Relaxed structures: Cr(110) on KTaO3(110) (cubic perovskite structure)

The metal film is strained to fit the substrate, and the learned potential PET-MAD placed it. DFT then relaxed the substrate's upper half and the film's two nearest planes, with the rest of the film rigid.

The substrate's slab alone (9 K, 27 O and 9 Ta atoms), relaxed in r2SCAN+rVV10:
45
Lattice="-5.6299 3.981 0 -5.6299 -7.9619 0 0 0 26.7084" pbc="T T F"
O -7.294 -5.971 5.5
O -7.294 -1.99 5.5
O -1.664 -1.99 5.5
K -5.757 -3.981 6.349
K -5.757 0 6.349
K -0.127 0 6.349
O -8.741 -3.981 6.815
O -3.111 -3.981 6.815
O -3.111 0 6.815
Ta -8.39 -5.972 6.911
Ta -8.39 -1.991 6.911
Ta -2.76 -1.991 6.911
O -4.484 -5.971 8.116
O -4.484 -1.99 8.116
O -4.484 1.991 8.116
O -7.201 -5.971 8.311
O -7.201 -1.99 8.311
O -1.571 -1.99 8.311
Ta -5.63 -5.971 9.638
K -8.445 -3.981 9.638
O -5.63 -3.981 9.638
K -2.815 -3.981 9.638
Ta -5.63 -1.99 9.638
O -5.63 0 9.638
K -2.815 0 9.638
O 0 0 9.638
Ta -5.63 1.991 9.638
O -7.204 -5.971 10.961
O -7.204 -1.99 10.961
O -1.574 -1.99 10.961
O -4.489 -5.971 11.164
O -4.489 -1.99 11.164
O -4.489 1.991 11.164
Ta -8.391 -5.971 12.362
Ta -8.391 -1.99 12.362
Ta -2.762 -1.99 12.362
O -8.741 -3.981 12.457
O -3.111 -3.981 12.457
O -3.111 0 12.457
K -5.758 -3.981 12.93
K -5.758 0.001 12.93
K -0.128 0.001 12.93
O -7.299 -5.971 13.775
O -7.299 -1.99 13.775
O -1.669 -1.99 13.775

The strained film alone (48 Cr atoms), relaxed in r2SCAN+rVV10:
48
Lattice="-5.6299 3.981 0 -5.6299 -7.9619 0 0 0 26.7084" pbc="T T F"
Cr -5.955 -6.143 15.715
Cr -8.301 -5.479 15.715
Cr -4.547 -4.152 15.715
Cr -6.893 -3.489 15.715
Cr -9.239 -2.825 15.715
Cr -3.14 -2.162 15.715
Cr -5.486 -1.498 15.715
Cr -7.832 -0.835 15.715
Cr -1.732 -0.171 15.715
Cr -4.078 0.492 15.715
Cr -6.424 1.156 15.715
Cr -5.017 3.146 15.715
Cr -5.486 -7.47 17.832
Cr -4.078 -5.48 17.833
Cr -6.424 -4.816 17.832
Cr -8.77 -4.153 17.833
Cr -2.671 -3.489 17.832
Cr -5.016 -2.826 17.833
Cr -7.362 -2.162 17.832
Cr -1.263 -1.499 17.833
Cr -3.609 -0.835 17.832
Cr -5.955 -0.172 17.833
Cr -2.201 1.155 17.833
Cr -4.547 1.819 17.832
Cr -5.955 -6.143 19.951
Cr -8.3 -5.48 19.951
Cr -4.547 -4.153 19.951
Cr -6.893 -3.489 19.951
Cr -9.239 -2.826 19.951
Cr -3.14 -2.162 19.951
Cr -5.485 -1.499 19.951
Cr -7.831 -0.835 19.951
Cr -1.732 -0.172 19.951
Cr -4.078 0.492 19.951
Cr -6.424 1.155 19.951
Cr -5.016 3.146 19.951
Cr -5.485 -7.47 22.034
Cr -4.078 -5.48 22.034
Cr -6.424 -4.816 22.034
Cr -8.769 -4.153 22.034
Cr -2.67 -3.489 22.034
Cr -5.016 -2.826 22.034
Cr -7.362 -2.162 22.034
Cr -1.263 -1.499 22.034
Cr -3.609 -0.835 22.034
Cr -5.955 -0.172 22.034
Cr -2.201 1.155 22.034
Cr -4.547 1.819 22.034
